Relaxed point defects in HfNb3C4 (Pm-3m)

Each is one defect in a periodic cell, named by the atoms that it adds and removes. Nearby atoms may have rearranged, and its site needn't be the most stable one. Unless it was free, the lattice is the bulk crystal's, which may come from another functional.

One interstitial Be atom (BeC32Hf8Nb24), relaxed in r2SCAN with the lattice free:
65
Lattice="9.0713 -0.0004 0.0004 -0.0004 9.0713 -0.0004 0.0004 -0.0004 9.0713" pbc="T T T"
Hf 4.537 0.001 0.039
C 0.015 2.266 0.023
Hf 0.003 4.535 0.011
C 2.272 4.522 0.023
C 4.542 6.813 0.02
Nb 6.801 6.808 0.046
C 6.796 9.067 0.02
Nb 4.748 2.431 2.114
Nb 2.106 8.861 2.114
C 4.472 0.066 2.328
C 2.329 2.209 2.337
C 6.86 2.283 2.263
Nb 9.054 2.266 2.28
C 0.015 4.522 2.28
Nb 2.272 4.555 2.28
C 4.559 4.567 2.26
Nb 6.829 4.591 2.277
C 2.255 6.749 2.262
Nb 4.566 6.771 2.289
C 6.789 6.819 2.28
Nb 9.018 6.779 2.277
Nb 6.838 9.043 2.289
C 9.042 9.049 2.26
Be 3.34 1.198 3.348
Hf 0.031 0.001 4.545
C 2.32 0.066 4.479
C 4.472 2.217 4.479
Hf 4.537 4.507 4.545
C 6.797 4.525 4.55
C 0.013 6.813 4.549
Nb 6.826 6.782 4.517
Nb 6.838 2.256 4.574
C 9.042 2.285 4.567
C 2.252 4.567 4.567
Hf 9.046 4.563 4.555
Nb 2.281 6.771 4.574
C 4.549 6.766 4.557
Hf 4.64 8.969 4.648
C 6.843 9.059 4.557
Nb 2.107 2.431 4.756
Nb 6.827 0.028 6.835
Nb 4.566 2.256 6.846
C 6.79 2.265 6.797
Nb 9.018 2.268 6.838
C 4.542 4.525 6.804
Nb 6.802 4.499 6.809
Nb 2.269 4.591 6.837
C 9.057 4.552 6.827
Nb 0.038 6.808 6.809
C 2.272 6.819 6.797
Nb 4.509 6.782 6.834
C 6.815 6.793 6.823
Nb 2.281 9.043 6.846
C 0.013 9.067 6.804
C 2.255 2.283 6.868
C 4.549 9.059 6.85
Nb 6.83 2.268 9.026
Nb 2.269 6.779 9.026
C 2.252 9.049 9.05
Nb 2.272 2.266 9.062
C 4.56 2.285 9.05
Hf 4.547 4.563 9.054
C 6.82 4.552 9.065
C 9.057 6.789 9.065
Hf 9.046 9.062 9.054
